Relaxed structures from a DFT study of these cases:
- tetrakis(dimethylamido)titanium adsorbed on a full inhibitor layer of aniline (bound by aniline + OH* → C6H6N* + H2O; 2.7 per nm²) on amorphous TiO2 with 4.1 OH per nm²
- the reaction O-H* + Ti(NMe2)4 → O-Ti(NMe2)3* + HNMe2 (Ti(NMe2)4 = tetrakis(dimethylamido)titanium) at a full inhibitor layer of aniline (bound by aniline + OH* → C6H6N* + H2O; 2.7 per nm²) on amorphous TiO2 with 4.1 OH per nm²
- the reaction [C6H5N]H* + Ti(NMe2)4 → [C6H5N]Ti(NMe2)3* + HNMe2 (Ti(NMe2)4 = tetrakis(dimethylamido)titanium) at a full inhibitor layer of aniline (bound by aniline + OH* → C6H6N* + H2O; 2.7 per nm²) on amorphous TiO2 with 4.1 OH per nm²
- tetrakis(dimethylamido)titanium adsorbed on a full inhibitor layer of aniline (bound by aniline + OH* → C6H6N* + H2O; 2.7 per nm²), less one molecule per cell, on amorphous TiO2 with 4.1 OH per nm²
- the reaction O-H* + Ti(NMe2)4 → O-Ti(NMe2)3* + HNMe2 (Ti(NMe2)4 = tetrakis(dimethylamido)titanium) at a full inhibitor layer of aniline (bound by aniline + OH* → C6H6N* + H2O; 2.7 per nm²), less one molecule per cell, on amorphous TiO2 with 4.1 OH per nm²
- the reaction [C6H6N]* + Ti(NMe2)4 → NMe2* + [C6H6N]Ti(NMe2)3 (Ti(NMe2)4 = tetrakis(dimethylamido)titanium) at a full inhibitor layer of aniline (bound by aniline + OH* → C6H6N* + H2O; 2.7 per nm²), less one molecule per cell, on amorphous TiO2 with 4.1 OH per nm²

They can include metastable forms and reference structures, such as a clean host or a free molecule. Learned potentials proposed many of the starting structures, and made any amorphous part.

A slab (C32H50N8O71Ti37), relaxed in r2SCAN+rVV10 with the first 47 atoms held:
198
Lattice="13 0 0 -6.5 11.2583 0 0 0 32.5" pbc="T T F"
O 7.145 3.862 6
O -3.152 5.491 6.403
O 4.19 3.112 6.476
O 3.922 0.177 6.751
Ti 8.773 4.061 6.781
O -2.293 8.465 6.923
O 9.6 2.466 7.042
Ti 5.65 3.967 7.07
Ti -2.344 6.75 7.476
Ti 3.905 1.723 7.724
O 5.365 5.664 7.66
Ti -2.189 10.043 7.885
O -0.652 6.258 7.987
Ti 9.406 1.253 8.396
O 8.118 4.448 8.43
O 4.618 8.38 8.356
O 4.009 11.092 8.418
O 5.609 2.754 8.466
O 7.615 0.843 8.588
O 2.293 1.978 8.579
O -0.467 9.516 8.633
O -3.709 9.711 8.83
Ti 5.281 6.845 9.042
O 4.681 0.531 9.054
O -3.212 6.684 9.059
O 7.301 7.459 9.077
O 1.489 4.777 9.332
O 6.505 10.214 9.358
Ti 4.756 9.804 9.48
Ti 6.247 1.338 9.596
Ti 8.244 5.801 9.605
Ti 0.101 5.889 9.558
Ti -5.105 9.102 9.731
O 9.809 2.031 9.945
O 3.756 6.204 9.909
Ti 1.299 1.832 10.098
Ti 0.307 9.35 10.187
O 2.165 9.78 10.227
O -0.526 1.768 10.281
O 6.402 5.481 10.282
O 0.693 7.411 10.531
Ti 2.87 4.807 10.566
O -1.097 5.112 10.661
O 4.293 3.589 10.766
O 5.373 8.192 10.752
O -0.17 11.157 10.923
O 1.778 0.325 10.963
O 6.805 2.56 11.092
Ti 10.983 1.417 11.199
O 8.907 5.054 11.166
O 1.808 3.078 11.35
O -1.376 8.977 11.259
O 4.398 10.721 11.279
Ti 5.819 4.222 11.415
O -4.349 8.753 11.411
Ti -2.447 4.957 11.843
Ti 2.659 10.149 11.964
O 10.69 3.057 12.14
O 1.935 5.529 12.091
O 8.815 0.752 12.163
O 4.659 5.574 12.301
Ti 1.499 7.301 12.306
O 3.107 8.143 12.314
Ti -2.802 8.595 12.326
Ti 5.034 7.5 12.352
O 0.928 9.374 12.436
O -2.407 6.769 12.541
Ti -0.72 10.47 12.623
Ti 2.141 0.053 12.722
Ti 7.531 1.89 12.749
O -2.672 10.638 12.72
O 6.773 6.951 12.974
O 11.91 1.186 13.113
Ti 1.804 3.343 13.222
O 6.238 3.852 13.319
O 6.353 0.726 13.521
O 5.427 8.931 13.496
O -5.599 10.278 13.526
O 2.073 1.604 13.608
O -2.238 4.738 13.807
Ti -1.538 2.974 13.888
O 0.516 6.929 13.905
O -1.196 9.141 13.919
Ti 5.405 10.78 13.907
O 0.182 3.635 13.96
H 0.255 6 14.012
Ti 7.277 8.301 14.022
O 3.452 10.468 14.009
Ti 4.663 4.971 14.098
O -3.807 8.157 14.056
O 8.38 2.693 14.163
O 3.181 3.969 14.228
Ti -2.927 6.455 14.414
O 4.122 6.688 14.489
Ti 7.39 4.231 14.942
H 7.267 0.541 15.048
O 8.557 5.591 14.99
Ti -0.464 8.326 15.315
O 10.727 2.329 15.419
O 1.291 8.982 15.421
O 5.854 5.064 15.53
O -1.644 6.858 15.575
Ti 2.713 10.029 15.644
O 7.954 0.444 15.737
O 6.666 7.897 15.681
N 5.911 10.884 15.721
H 0.384 2.137 15.77
Ti 4.943 7.301 16.026
H 5.607 9.963 16.055
Ti 9.123 1.965 16.204
H 2.197 6.42 16.194
O 4.002 8.829 16.238
H 5.821 1.91 16.316
O 7.752 3.284 16.513
C 0.667 1.523 16.612
H -1.062 10.376 16.591
C 0.265 0.183 16.663
H 4.497 3.031 16.706
H 9.736 4.721 16.791
N -1.182 9.383 16.788
H -0.061 5.883 17.018
N 9.881 0.211 17.143
H 10.889 0.345 17.133
C 5.13 2.221 17.098
C 2.05 6.151 17.237
H 4.45 1.384 17.306
H -1.683 4.079 17.262
H 7.985 6.04 17.253
H 1.677 3.122 17.611
C 10.284 4.238 17.596
N 4.437 6.314 17.611
C 1.398 2.074 17.653
C 0.78 5.853 17.704
C -5.809 10.649 17.744
H 6.928 9.596 17.76
H 0.953 10.483 17.799
H -1.877 7.078 17.91
N 9.672 2.954 17.993
H 5.16 5.825 18.137
C 3.164 6.062 18.091
C -1.595 9.199 18.091
H 6.919 7.093 18.176
N 5.832 2.64 18.298
C 7.745 6.372 18.262
C 3.047 10.689 18.277
H 11.522 2.045 18.498
H -2.694 4.927 18.451
C 1.756 10.18 18.459
H 5.099 0.013 18.629
Ti 7.58 3.435 18.586
C -1.913 7.923 18.585
H 8.603 6.932 18.653
C 1.749 1.3 18.756
C -5.082 11.208 18.781
C 10.581 2.357 18.971
H 4.014 3.414 19.044
C 0.576 5.467 19.026
C -1.667 10.283 18.985
H 5.054 10.701 19.048
N 7.375 5.27 19.134
C 4.053 10.305 19.178
C 4.87 2.81 19.373
H -0.418 5.227 19.381
C 2.944 5.678 19.423
H 10.123 1.509 19.468
C 1.5 9.278 19.49
H 2.286 1.746 19.582
H 0.503 8.873 19.605
H -4.771 10.583 19.611
H 4.473 1.84 19.705
H 10.844 3.097 19.734
C 1.669 5.382 19.88
C -2.259 7.748 19.916
H 6.741 0.885 20.039
H 3.793 5.62 20.097
H 5.323 3.296 20.238
C 3.781 9.429 20.212
N 7.829 2.654 20.329
H 6.044 6.465 20.254
H -2.487 6.749 20.275
C -2.02 10.097 20.311
C 6.892 5.778 20.401
C 2.502 8.9 20.368
C 7.381 1.355 20.782
C -2.317 8.826 20.794
H 1.528 5.083 20.913
H 7.673 6.352 20.922
H 4.576 9.152 20.895
H 8.229 0.679 20.969
H 9.079 4.218 20.985
H -2.049 10.953 20.977
H 6.572 4.967 21.054
H 2.291 8.197 21.163
C 8.672 3.268 21.335
H 9.511 2.614 21.613
H 6.824 1.44 21.728
H -2.582 8.678 21.834
H 8.101 3.462 22.256

A slab (C32H50N8O71Ti37), relaxed in r2SCAN+rVV10 with the first 47 atoms held:
198
Lattice="13 0 0 -6.5 11.2583 0 0 0 32.5" pbc="T T F"
O 7.145 3.862 6
O -3.152 5.491 6.403
O 4.19 3.112 6.476
O 3.922 0.177 6.751
Ti 8.773 4.061 6.781
O -2.293 8.465 6.923
O 9.6 2.466 7.042
Ti 5.65 3.967 7.07
Ti -2.344 6.75 7.476
Ti 3.905 1.723 7.724
O 5.365 5.664 7.66
Ti -2.189 10.043 7.885
O -0.652 6.258 7.987
Ti 9.406 1.253 8.396
O 8.118 4.448 8.43
O 4.618 8.38 8.356
O 4.009 11.092 8.418
O 5.609 2.754 8.466
O 7.615 0.843 8.588
O 2.293 1.978 8.579
O -0.467 9.516 8.633
O -3.709 9.711 8.83
Ti 5.281 6.845 9.042
O 4.681 0.531 9.054
O -3.212 6.684 9.059
O 7.301 7.459 9.077
O 1.489 4.777 9.332
O 6.505 10.214 9.358
Ti 4.756 9.804 9.48
Ti 6.247 1.338 9.596
Ti 8.244 5.801 9.605
Ti 0.101 5.889 9.558
Ti -5.105 9.102 9.731
O 9.809 2.031 9.945
O 3.756 6.204 9.909
Ti 1.299 1.832 10.098
Ti 0.307 9.35 10.187
O 2.165 9.78 10.227
O -0.526 1.768 10.281
O 6.402 5.481 10.282
O 0.693 7.411 10.531
Ti 2.87 4.807 10.566
O -1.097 5.112 10.661
O 4.293 3.589 10.766
O 5.373 8.192 10.752
O -0.17 11.157 10.923
O 1.778 0.325 10.963
O 6.783 2.519 11.149
Ti 10.988 1.448 11.21
O 8.914 5.051 11.161
O -1.386 8.984 11.214
O 1.795 3.081 11.347
O 4.362 10.764 11.27
Ti 5.84 4.194 11.398
O -4.379 8.751 11.417
Ti -2.441 4.928 11.847
Ti 2.634 10.198 11.974
O 1.941 5.528 12.097
O 10.609 3.029 12.207
O 8.712 0.769 12.279
O 4.663 5.563 12.271
Ti 1.51 7.308 12.298
Ti 5.03 7.503 12.347
O 3.108 8.156 12.321
Ti -2.798 8.591 12.288
O 0.917 9.374 12.43
O -2.394 6.768 12.495
Ti -0.728 10.476 12.591
Ti 2.158 0.069 12.718
O -2.668 10.634 12.694
Ti 7.424 1.904 12.909
O 6.779 6.939 12.938
O 11.957 1.182 13.119
Ti 1.803 3.356 13.227
O 6.27 3.843 13.323
O 6.227 0.734 13.529
O 5.481 8.936 13.458
O -5.569 10.288 13.542
O 2.115 1.616 13.604
O -2.171 4.768 13.804
O -1.223 9.079 13.842
O 0.57 6.96 13.928
Ti 5.456 10.779 13.889
Ti -1.534 2.954 13.96
O 0.224 3.626 14.012
Ti 4.662 4.96 14.035
O -3.765 8.188 14.019
Ti 7.329 8.282 13.96
O 3.501 10.435 13.957
H 0.322 6.03 14.056
O 3.187 3.979 14.242
Ti -2.852 6.479 14.37
O 8.161 2.563 14.536
O 4.156 6.679 14.457
O 8.561 5.697 14.801
Ti 7.422 4.341 15.013
Ti -0.494 8.374 15.275
O 10.722 2.374 15.427
O 1.24 9.096 15.425
O 5.817 5.166 15.521
O -1.598 6.885 15.589
Ti 2.871 9.775 15.558
H 0.441 2.059 15.656
O 6.747 7.881 15.652
N 5.924 10.828 15.739
Ti 5.13 7.097 15.996
H 5.721 9.871 16.044
O 4.092 8.642 16.154
H 2.426 6.306 16.266
H -1.41 10.484 16.301
Ti 8.976 2.2 16.439
C 0.69 1.494 16.541
H 10.671 0.27 16.609
N -1.327 9.523 16.626
C 0.276 0.163 16.658
O 7.89 3.896 16.675
N 9.663 0.145 16.761
H 5.502 2.462 16.886
H 9.922 5.061 16.91
H -1.496 4.262 17.016
H 0.173 5.785 17.064
C 2.261 6.145 17.327
H 8.054 6.148 17.252
H 1.658 3.152 17.478
H 4.909 4.003 17.535
C 1.383 2.106 17.572
C -2.427 4.476 17.554
H 0.847 10.415 17.63
O 7.857 1.681 17.723
C 4.987 2.933 17.723
H 3.984 2.508 17.814
C 0.986 5.85 17.78
N 4.621 6.457 17.769
C -5.82 10.69 17.789
H 6.921 9.638 17.855
N 9.92 3.244 17.97
H -1.559 7.272 18.001
C -1.64 9.418 17.958
C 2.948 10.692 17.978
H 11.698 2.101 18.112
H 4.602 0.27 18.247
C 3.345 6.209 18.225
C 7.941 6.431 18.294
C 1.679 10.196 18.285
H -2.187 5.089 18.433
H 7.132 7.175 18.359
H 5.333 6.277 18.468
H 8.85 6.96 18.612
C -1.709 8.165 18.594
H 4.997 10.792 18.619
C 1.69 1.401 18.732
C 10.863 2.436 18.738
Ti 7.895 3.369 18.732
C -1.878 10.562 18.743
C 1.362 0.052 18.821
C 4.011 10.412 18.847
N 5.776 2.707 18.948
H 5.938 1.705 19.021
N 7.682 5.281 19.142
C 0.746 5.603 19.13
H 10.365 1.574 19.175
C 1.484 9.431 19.431
H -0.249 5.354 19.476
H 2.188 1.899 19.556
H -1.71 3.035 19.552
C 3.08 5.992 19.587
H 0.497 9.049 19.652
H -4.859 10.734 19.695
C 1.803 5.681 20.028
C -1.964 8.076 19.953
C 3.807 9.661 19.991
C 5.068 3.16 20.149
H 4.959 4.24 20.109
C -2.116 10.462 20.103
H 7.469 0.853 20.187
H 4.067 2.722 20.213
H 3.891 6.095 20.3
C 2.541 9.164 20.289
H 6.459 6.42 20.439
H -2.004 7.096 20.418
N 8.349 2.749 20.491
C 7.345 5.763 20.472
H 4.646 9.462 20.65
H 4.21 0.105 20.683
C -2.154 9.218 20.728
C 8.074 1.391 20.917
H 8.157 6.372 20.897
H 9 0.814 21.044
H 5.646 2.891 21.032
H 9.533 4.389 21.055
H 1.631 5.511 21.086
H 7.131 4.944 21.155
H 2.38 8.569 21.179
C 9.217 3.417 21.435
H 10.115 2.815 21.63
H -2.337 9.14 21.792
H 7.549 1.381 21.885
H 8.717 3.57 22.404

A slab (C30H43N7O71Ti37), relaxed in r2SCAN+rVV10 with the first 47 atoms held:
188
Lattice="13 0 0 -6.5 11.2583 0 0 0 32.5" pbc="T T F"
O 7.145 3.862 6
O -3.152 5.491 6.403
O 4.19 3.112 6.476
O 3.922 0.177 6.751
Ti 8.773 4.061 6.781
O -2.293 8.465 6.923
O 9.6 2.466 7.042
Ti 5.65 3.967 7.07
Ti -2.344 6.75 7.476
Ti 3.905 1.723 7.724
O 5.365 5.664 7.66
Ti -2.189 10.043 7.885
O -0.652 6.258 7.987
Ti 9.406 1.253 8.396
O 8.118 4.448 8.43
O 4.618 8.38 8.356
O 4.009 11.092 8.418
O 5.609 2.754 8.466
O 7.615 0.843 8.588
O 2.293 1.978 8.579
O -0.467 9.516 8.633
O -3.709 9.711 8.83
Ti 5.281 6.845 9.042
O 4.681 0.531 9.054
O -3.212 6.684 9.059
O 7.301 7.459 9.077
O 1.489 4.777 9.332
O 6.505 10.214 9.358
Ti 4.756 9.804 9.48
Ti 6.247 1.338 9.596
Ti 8.244 5.801 9.605
Ti 0.101 5.889 9.558
Ti -5.105 9.102 9.731
O 9.809 2.031 9.945
O 3.756 6.204 9.909
Ti 1.299 1.832 10.098
Ti 0.307 9.35 10.187
O 2.165 9.78 10.227
O -0.526 1.768 10.281
O 6.402 5.481 10.282
O 0.693 7.411 10.531
Ti 2.87 4.807 10.566
O -1.097 5.112 10.661
O 4.293 3.589 10.766
O 5.373 8.192 10.752
O -0.17 11.157 10.923
O 1.778 0.325 10.963
O 6.789 2.516 11.134
Ti 10.988 1.445 11.213
O 8.916 5.056 11.163
O -1.384 8.991 11.216
O 1.798 3.083 11.341
O 4.365 10.76 11.276
Ti 5.843 4.193 11.392
O -4.383 8.765 11.417
Ti -2.439 4.941 11.848
Ti 2.635 10.184 11.977
O 1.945 5.529 12.1
O 10.622 3.041 12.202
O 8.724 0.762 12.278
O 4.676 5.551 12.287
Ti 1.508 7.306 12.305
Ti 5.036 7.496 12.346
O 3.109 8.153 12.329
Ti -2.805 8.606 12.286
O 0.918 9.373 12.429
O -2.382 6.783 12.49
Ti -0.733 10.474 12.59
Ti 2.141 0.051 12.72
O -2.674 10.638 12.689
Ti 7.424 1.895 12.886
O 6.783 6.95 12.915
O 11.929 1.182 13.137
Ti 1.809 3.349 13.218
O 6.314 3.836 13.299
O 6.226 0.739 13.518
O 5.462 8.917 13.483
O 2.091 1.604 13.586
O -5.592 10.282 13.557
O -2.169 4.781 13.808
Ti -1.524 2.97 13.947
O 0.569 6.976 13.934
O -1.217 9.098 13.852
Ti 5.441 10.766 13.906
O 0.224 3.632 13.998
Ti 4.688 4.926 14.046
O -3.756 8.216 14.012
Ti 7.321 8.269 13.98
O 3.492 10.424 14.004
H 0.357 6.043 14.097
O 3.217 3.937 14.216
Ti -2.838 6.51 14.357
O 8.174 2.54 14.523
O 4.154 6.628 14.485
O 8.543 5.759 14.701
Ti 7.474 4.361 14.971
Ti -0.498 8.4 15.298
O 10.714 2.417 15.434
O 1.261 9.107 15.434
O 5.878 5.108 15.515
O -1.605 6.92 15.607
Ti 2.874 9.787 15.622
H 0.383 2.066 15.673
O 6.74 7.845 15.651
N 5.891 10.831 15.763
Ti 5.099 7.074 16.014
H 5.68 9.882 16.087
O 4.072 8.604 16.215
Ti 8.987 2.211 16.349
H -1.194 10.55 16.373
C 0.775 1.455 16.472
C 0.355 0.128 16.602
H 10.679 0.35 16.603
O 8.14 3.956 16.596
H 2.252 6.738 16.569
N -1.251 9.575 16.661
N 9.675 0.23 16.79
H 10.081 5.025 16.999
H -1.368 4.169 17.129
H 1.988 3.036 17.253
H 8.14 6.169 17.348
C 1.684 2 17.366
H 0.06 6.149 17.514
C 2.197 6.202 17.511
C -2.301 4.412 17.649
C -5.603 10.608 17.638
O 7.71 1.811 17.655
N 4.618 6.189 17.67
H 7.106 9.566 17.725
H 0.905 10.449 17.66
H -1.956 7.37 17.941
N 10 3.187 18.039
C 0.963 5.872 18.048
C -1.539 9.476 18.007
C 3.011 10.7 17.965
H 5.374 5.674 18.124
H 11.778 2.059 18.24
C 3.384 5.842 18.175
H 6.959 7.081 18.301
C 1.759 10.151 18.252
H 5.279 0.307 18.416
C 2.19 1.231 18.409
C 7.811 6.387 18.361
H -2.049 5.001 18.54
C -4.702 11.16 18.534
C -1.873 8.238 18.583
H 5.085 10.762 18.55
Ti 8.044 3.337 18.658
C 10.909 2.367 18.837
C 4.109 10.343 18.764
C -1.475 10.602 18.848
H 8.611 6.942 18.872
H 2.891 1.664 19.112
N 7.469 5.179 19.095
H 10.4 1.489 19.225
C 0.868 5.18 19.252
C 1.616 9.232 19.288
H -4.294 10.542 19.324
C 3.276 5.108 19.371
H 0.642 8.803 19.488
H 11.287 2.947 19.687
H -0.099 4.931 19.671
C 3.955 9.438 19.796
C 2.035 4.792 19.9
H 4.183 4.801 19.881
C -2.103 8.136 19.947
H 7.374 0.747 20.002
C 2.709 8.865 20.055
C -1.707 10.486 20.208
H 6.039 6.216 20.26
N 8.209 2.626 20.417
C 6.917 5.564 20.386
H -2.352 7.167 20.37
H 4.818 9.162 20.392
H 4.857 0.11 20.835
C 7.912 1.259 20.796
H 1.979 4.231 20.827
H 2.597 8.13 20.843
C -2.018 9.252 20.774
H 8.832 0.691 21.003
H 6.614 4.692 20.964
H 7.646 6.139 20.979
H 9.211 4.325 21.149
C 8.906 3.329 21.474
H 7.302 1.235 21.709
H 9.806 2.775 21.774
H -2.192 9.163 21.839
H 8.278 3.439 22.369

A slab (C24H26N4O71Ti36), relaxed in r2SCAN+rVV10 with the first 47 atoms held:
161
Lattice="13 0 0 -6.5 11.2583 0 0 0 30" pbc="T T F"
O 7.145 3.862 6
O -3.152 5.491 6.403
O 4.19 3.112 6.476
O 3.922 0.177 6.751
Ti 8.773 4.061 6.781
O -2.293 8.465 6.923
O 9.6 2.466 7.042
Ti 5.65 3.967 7.07
Ti -2.344 6.75 7.475
Ti 3.905 1.723 7.724
O 5.365 5.664 7.66
Ti -2.189 10.043 7.885
O -0.652 6.258 7.987
Ti 9.406 1.253 8.396
O 8.118 4.448 8.43
O 4.618 8.38 8.356
O 4.009 11.092 8.418
O 5.609 2.754 8.466
O 7.615 0.843 8.588
O 2.293 1.978 8.579
O -0.467 9.516 8.633
O -3.709 9.711 8.83
Ti 5.281 6.845 9.042
O 4.681 0.531 9.054
O -3.212 6.684 9.059
O 7.301 7.459 9.077
O 1.489 4.777 9.332
O 6.505 10.214 9.357
Ti 4.756 9.804 9.48
Ti 6.247 1.338 9.596
Ti 8.244 5.801 9.605
Ti 0.101 5.889 9.558
Ti -5.105 9.102 9.731
O 9.809 2.031 9.945
O 3.756 6.204 9.909
Ti 1.299 1.832 10.098
Ti 0.307 9.35 10.187
O 2.165 9.78 10.227
O -0.526 1.768 10.281
O 6.402 5.481 10.282
O 0.693 7.411 10.531
Ti 2.87 4.807 10.566
O -1.097 5.112 10.661
O 4.293 3.589 10.766
O 5.373 8.192 10.752
O -0.17 11.157 10.923
O 1.778 0.325 10.963
O 6.79 2.583 11.058
Ti 10.988 1.414 11.193
O 8.905 5.041 11.158
O 1.806 3.085 11.338
O -1.352 8.965 11.334
O 4.393 10.719 11.27
Ti 5.807 4.257 11.438
O -4.392 8.699 11.409
Ti -2.452 4.943 11.836
Ti 2.662 10.155 11.956
O 10.713 3.043 12.139
O 1.962 5.527 12.096
O 8.784 0.736 12.152
Ti 1.531 7.309 12.285
O 3.141 8.144 12.347
Ti -2.86 8.561 12.311
O 4.691 5.609 12.353
Ti 5.063 7.518 12.37
O -2.415 6.755 12.537
O 0.953 9.353 12.454
Ti 2.152 0.073 12.729
Ti 7.455 1.862 12.67
Ti -0.743 10.398 12.674
O -2.709 10.552 12.74
O 6.816 6.986 12.97
O 11.941 1.174 13.113
Ti 1.848 3.383 13.209
O 6.321 3.896 13.302
O 6.253 0.772 13.45
O -5.603 10.295 13.529
O 2.125 1.637 13.571
O 5.445 8.936 13.569
O -2.259 4.721 13.787
Ti -1.471 2.984 13.872
O 0.224 3.703 13.915
O 0.549 6.925 13.875
H 0.304 5.992 13.987
Ti 7.323 8.325 14.012
O 3.492 10.512 14.027
Ti 5.446 10.807 13.972
O 8.368 2.631 14.111
O -3.756 8.183 14.053
O -1.065 9.309 14.145
O 3.24 4.009 14.197
Ti 4.748 4.959 14.175
Ti -2.909 6.421 14.421
O 4.287 6.68 14.636
H 7.117 0.378 14.902
Ti 7.474 4.187 15.022
O 8.529 5.626 15.006
O 10.739 2.398 15.376
Ti -0.3 8.219 15.362
O 7.871 0.347 15.526
O -1.575 6.813 15.495
O 5.875 4.735 15.644
O 1.444 8.837 15.56
Ti 2.732 10.071 15.639
O 6.78 7.964 15.717
Ti 9.022 1.897 15.819
N 6.019 11.115 15.773
Ti 5.034 7.537 16.08
C 0.684 0.536 16.215
H -4.629 10.006 16.215
H 5.962 10.198 16.219
O 4.107 9.056 16.338
H -0.252 2.453 16.446
C -4.626 11.077 16.375
C 0.678 1.903 16.492
O 8.105 3.216 16.53
H -3.3 8.432 16.543
C 3.047 0.463 16.741
C 1.856 2.546 16.854
H -2.542 11.14 16.851
C 3.045 1.836 16.965
N 9.775 0.377 17.052
H 10.795 0.353 17.084
H 1.84 3.61 17.063
H 3.959 2.352 17.239
H 2.327 7.343 17.193
N -0.749 8.801 17.167
C -3.082 8.271 17.591
N 4.805 6.511 17.682
H 0.06 9.152 17.674
H 7.269 0.779 17.948
H 5.617 5.954 17.934
C 2.394 6.56 17.941
C -1.77 8.463 18.046
H 7.903 7.777 18.079
H 0.278 6.477 18.245
C 3.652 6.044 18.295
C 2.709 11.144 18.257
C 1.241 6.074 18.538
C -4.093 7.912 18.467
C 7.877 0.158 18.595
H 4.505 10.123 18.855
C 3.477 10.348 19.117
C 3.708 5.03 19.264
C -1.516 8.296 19.418
H 4.673 4.618 19.542
C 1.306 5.073 19.504
C -3.83 7.744 19.822
H -0.504 8.426 19.784
C 0.838 10.906 19.769
C 2.548 4.558 19.86
H 0.401 4.697 19.964
H -0.194 11.128 20.017
C -2.534 7.942 20.289
C 2.927 9.841 20.284
H 8.377 7.466 20.505
H 2.617 3.771 20.602
C 1.605 10.115 20.616
H 3.534 9.221 20.931
H -2.311 7.811 21.342
H 1.177 9.716 21.527

A slab (C32H50N8O71Ti37), relaxed in r2SCAN+rVV10 with the first 47 atoms held:
198
Lattice="13 0 0 -6.5 11.2583 0 0 0 32.5" pbc="T T F"
O 7.145 3.862 6
O -3.152 5.491 6.403
O 4.19 3.112 6.476
O 3.922 0.177 6.751
Ti 8.773 4.061 6.781
O -2.293 8.465 6.923
O 9.6 2.466 7.042
Ti 5.65 3.967 7.07
Ti -2.344 6.75 7.476
Ti 3.905 1.723 7.724
O 5.365 5.664 7.66
Ti -2.189 10.043 7.885
O -0.652 6.258 7.987
Ti 9.406 1.253 8.396
O 8.118 4.448 8.43
O 4.618 8.38 8.356
O 4.009 11.092 8.418
O 5.609 2.754 8.466
O 7.615 0.843 8.588
O 2.293 1.978 8.579
O -0.467 9.516 8.633
O -3.709 9.711 8.83
Ti 5.281 6.845 9.042
O 4.681 0.531 9.054
O -3.212 6.684 9.059
O 7.301 7.459 9.077
O 1.489 4.777 9.332
O 6.505 10.214 9.358
Ti 4.756 9.804 9.48
Ti 6.247 1.338 9.596
Ti 8.244 5.801 9.605
Ti 0.101 5.889 9.558
Ti -5.105 9.102 9.731
O 9.809 2.031 9.945
O 3.756 6.204 9.909
Ti 1.299 1.832 10.098
Ti 0.307 9.35 10.187
O 2.165 9.78 10.227
O -0.526 1.768 10.281
O 6.402 5.481 10.282
O 0.693 7.411 10.531
Ti 2.87 4.807 10.566
O -1.097 5.112 10.661
O 4.293 3.589 10.766
O 5.373 8.192 10.752
O -0.17 11.157 10.923
O 1.778 0.325 10.963
O 6.779 2.582 11.05
Ti 10.99 1.421 11.198
O 8.915 5.054 11.162
O 1.811 3.088 11.331
O -1.35 8.964 11.344
O 4.397 10.72 11.278
O -4.403 8.671 11.395
Ti 5.802 4.267 11.452
Ti -2.443 4.946 11.845
Ti 2.663 10.139 11.956
O 8.775 0.714 12.144
O 1.952 5.522 12.101
O 10.703 3.051 12.154
Ti 1.503 7.301 12.298
Ti -2.884 8.546 12.303
O 4.669 5.579 12.401
Ti 5.056 7.495 12.352
O 3.121 8.12 12.369
O 0.946 9.35 12.439
O -2.399 6.757 12.544
Ti 2.155 0.06 12.726
Ti 7.446 1.848 12.654
Ti -0.745 10.393 12.662
O -2.707 10.515 12.763
O 6.78 6.934 12.96
O 11.942 1.184 13.101
Ti 1.884 3.393 13.209
O 6.392 3.881 13.291
O 6.254 0.769 13.45
O 2.159 1.637 13.54
O 5.421 8.919 13.506
O -5.634 10.281 13.453
O -2.197 4.748 13.808
Ti -1.445 2.989 13.879
O 0.261 3.677 13.93
H 0.194 5.976 13.914
O 0.465 6.907 13.858
Ti 5.454 10.783 13.903
O -3.775 8.167 14.03
Ti 7.263 8.281 14.018
O 8.415 2.555 14.107
O 3.515 10.523 14.057
O 3.258 4.022 14.22
Ti 4.778 4.976 14.24
O -0.991 9.346 14.19
Ti -2.921 6.445 14.428
O 4.385 6.618 14.842
H 7.15 0.328 14.948
Ti 7.521 4.139 14.976
O 8.547 5.609 15.001
O 10.803 2.413 15.401
Ti -0.311 8.235 15.401
O 1.493 8.796 15.429
O 7.868 0.293 15.611
O -1.664 6.911 15.58
O 5.939 4.602 15.685
O 6.725 7.885 15.652
Ti 2.761 9.998 15.652
N 6.051 11.002 15.722
Ti 9.073 1.856 15.788
H 2.253 6.286 15.849
H -4.626 9.692 15.923
C 0.801 0.298 16.094
H 0.002 5.289 16.065
H 5.94 10.068 16.125
C -4.549 10.755 16.106
C 3.202 0.047 16.329
H -2.433 10.657 16.274
C 0.929 1.649 16.411
H 0.045 2.274 16.449
Ti 5.019 7.421 16.441
O 4.095 8.953 16.4
O 8.184 3.198 16.503
C 3.327 1.405 16.592
H 4.305 1.85 16.732
C 2.185 2.192 16.663
C 1.958 5.805 16.773
H 10.925 0.339 16.866
H 2.271 3.246 16.883
C 0.69 5.255 16.901
N 9.906 0.319 16.976
H -0.438 10.092 17.01
N -0.74 9.121 17.076
H -4.786 8.369 17.598
H 6.683 4.862 17.664
H 7.919 6.649 17.742
C 2.888 5.728 17.833
N 4.153 6.277 17.774
H 4.708 3.72 18.026
H 7.485 0.053 18.087
C 0.281 4.635 18.078
H -1.324 6.741 18.085
H 6.699 9.95 18.072
H 6.115 2.647 18.24
H -0.716 4.215 18.16
C 7.741 7.609 18.224
C 9.551 0.608 18.307
C -1.337 8.879 18.297
N 6.306 7.889 18.372
H 2.975 8.382 18.406
C 5.584 3.52 18.638
N 6.458 4.704 18.644
C -1.598 7.567 18.727
C 8.237 0.437 18.765
C 6.155 9.299 18.765
H 5.107 9.587 18.792
H -1.528 10.961 18.819
H 11.536 1.233 18.854
H 8.23 3.558 18.906
C 2.46 5.064 19.005
C 1.182 4.544 19.132
C -1.693 9.939 19.15
C 10.516 1.093 19.203
H 8.256 7.631 19.192
C 7.701 4.394 19.369
H 8.357 5.264 19.388
Ti 5.218 6.566 19.42
C 2.826 8.437 19.481
H 5.271 3.296 19.66
H 1.819 8.054 19.708
H 3.148 4.968 19.841
H 2.84 9.492 19.782
H 6.587 9.473 19.761
C -2.157 7.334 19.972
C 7.908 0.724 20.081
H 0.897 4.051 20.055
N 3.845 7.696 20.207
H -2.322 6.31 20.291
H 6.891 0.56 20.419
H 7.449 4.128 20.395
C -2.269 9.694 20.386
C 10.177 1.373 20.518
C -2.5 8.389 20.814
C 8.873 1.191 20.967
H 7.048 7.46 20.998
H -2.54 10.53 21.022
N 5.713 5.841 21.145
H 10.94 1.735 21.197
H 4.422 4.27 21.631
C 3.55 7.841 21.621
C 6.78 6.646 21.687
H -2.937 8.199 21.787
H 7.701 6.067 21.863
H 2.563 7.415 21.86
H 3.507 8.905 21.899
H 8.613 1.406 21.996
C 5.275 4.813 22.044
H 4.296 7.351 22.239
H 6.068 4.077 22.258
H 6.498 7.121 22.641
H 4.962 5.227 23.017
